Relaxed structures: Zn0.125Mg0.875S0.5Se0.5/Zn0.125Cd0.875S0.9375Te0.0625 on InP(001)

Each layer is strained to the substrate's lattice, and an alloy is one quasirandom cell.

Bulk Zn0.125Cd0.875S0.9375Te0.0625, strained in its (001) plane (14 Cd, 15 S, 1 Te and 2 Zn atoms), relaxed in r2SCAN+rVV10:
32
Lattice="8.3226 0 0 0 8.3226 0 0 0 11.5329" pbc="T T T"
Cd 8.293 0.02 0.755
Cd 8.298 4.15 0.771
Cd 4.197 4.275 0.912
Cd 4.194 8.2 0.889
S 2.048 8.305 2.213
S 6.279 0.103 2.319
S 2.042 4.176 2.259
S 6.294 4.05 2.364
Cd 2.058 2.057 3.665
Zn 6.27 2.05 3.661
Cd 2.037 6.262 3.689
Cd 6.28 6.258 3.664
S 4.284 2.074 4.943
S 8.206 1.954 5.046
S 4.164 6.244 5.049
S 8.314 6.367 5.145
Zn 8.294 0.006 6.416
Cd 4.183 4.127 6.44
Cd 8.302 4.147 6.377
Cd 4.177 0.03 6.457
S 1.937 8.3 7.731
S 2.057 4.2 7.83
S 6.378 8.286 7.773
S 6.267 4.205 7.871
Cd 1.91 2.061 9.172
Cd 6.408 2.058 9.185
Cd 2.056 6.276 9.333
Cd 6.263 6.273 9.35
S 0.001 2.089 10.823
Te 4.157 2.076 10.767
S 4.166 6.24 10.81
S 8.317 6.244 10.848

A superlattice of the two layers (21 Cd, 21 Mg, 37 S, 10 Se, 1 Te and 6 Zn atoms), relaxed in r2SCAN:
96
Lattice="8.3226 0 0 0 8.3226 0 0 0 33.9929" pbc="T T T"
Mg 4.185 0.021 0.718
Mg 4.244 4.139 0.676
Mg 8.244 4.111 0.733
Zn 8.29 0.04 0.784
S 2.036 0.029 2.006
S 6.277 0.008 2.055
Se 2.099 4.131 2.077
S 6.225 4.155 2.109
Mg 6.195 2.067 3.401
Mg 2.067 6.324 3.431
Mg 6.251 6.257 3.399
Mg 2.119 1.994 3.481
S 4.173 6.273 4.745
S 4.189 2.048 4.824
S 8.306 6.265 4.768
Se 8.285 2.055 4.87
Mg 4.171 4.188 6.095
Mg 8.307 4.26 6.185
Mg 4.235 8.29 6.167
Mg 8.241 8.216 6.254
Se 2.1 4.187 7.615
S 6.211 8.238 7.641
Se 2.102 8.298 7.587
Se 6.216 4.245 7.667
Mg 6.244 1.995 8.982
Zn 6.174 6.327 9.047
Mg 2.072 2.066 9.052
Mg 2.143 6.26 9.113
S 4.24 6.275 10.41
Se 8.238 6.319 10.449
Se 8.296 2.003 10.524
Se 4.184 2.057 10.485
Mg 4.256 4.254 11.802
Mg 8.238 4.184 11.887
Mg 4.178 8.236 11.887
Zn 8.298 8.293 11.947
Se 2.111 4.225 13.21
S 2.04 8.268 13.191
S 6.276 8.283 13.221
S 6.218 4.203 13.26
Mg 2.149 2.021 14.523
Mg 6.178 2.073 14.498
Mg 6.254 6.252 14.633
Mg 2.071 6.309 14.703
S 4.174 2.072 15.901
Se 8.315 2.081 15.892
S 4.192 6.249 15.99
S 8.296 6.248 16.002
Cd 4.209 0.033 17.439
Cd 4.2 4.125 17.453
Cd 8.299 4.17 17.49
Cd 8.282 8.319 17.489
S 2.099 0.007 18.859
S 2.093 4.153 18.906
S 6.231 0.122 18.993
S 6.248 4.027 19.018
Cd 6.238 6.249 20.32
Cd 2.086 6.263 20.327
Cd 2.067 2.056 20.36
Zn 6.265 2.053 20.363
S 8.211 1.956 21.747
S 4.284 2.075 21.67
S 4.163 6.239 21.769
S -0.001 6.363 21.775
Cd 8.305 4.167 23.078
Zn 8.297 8.304 23.108
Cd 4.181 0.024 23.188
Cd 4.186 4.128 23.181
S 1.93 8.293 24.463
S 6.392 8.278 24.505
S 2.049 4.2 24.569
S 6.283 4.205 24.611
Cd 1.906 2.057 25.922
Cd 6.412 2.052 25.941
Cd 2.057 6.274 26.091
Cd 6.268 6.272 26.111
Te 4.155 2.066 27.539
S 0.004 2.085 27.6
S -0.001 6.246 27.629
S 4.167 6.244 27.585
Cd 8.31 0.021 29.088
Cd 8.305 4.148 29.099
Cd 4.196 4.27 29.228
Cd 4.185 8.199 29.225
S 2.049 4.185 30.608
S 2.048 8.294 30.59
S 6.284 0.095 30.659
S 6.292 4.06 30.7
Zn 6.267 2.048 32.009
Cd 2.069 2.067 32.035
Cd 6.299 6.264 32.035
Cd 2.026 6.252 32.09
S 4.297 2.067 33.331
S 8.2 2 33.405
S 4.18 6.252 33.448
S 8.305 6.308 33.587
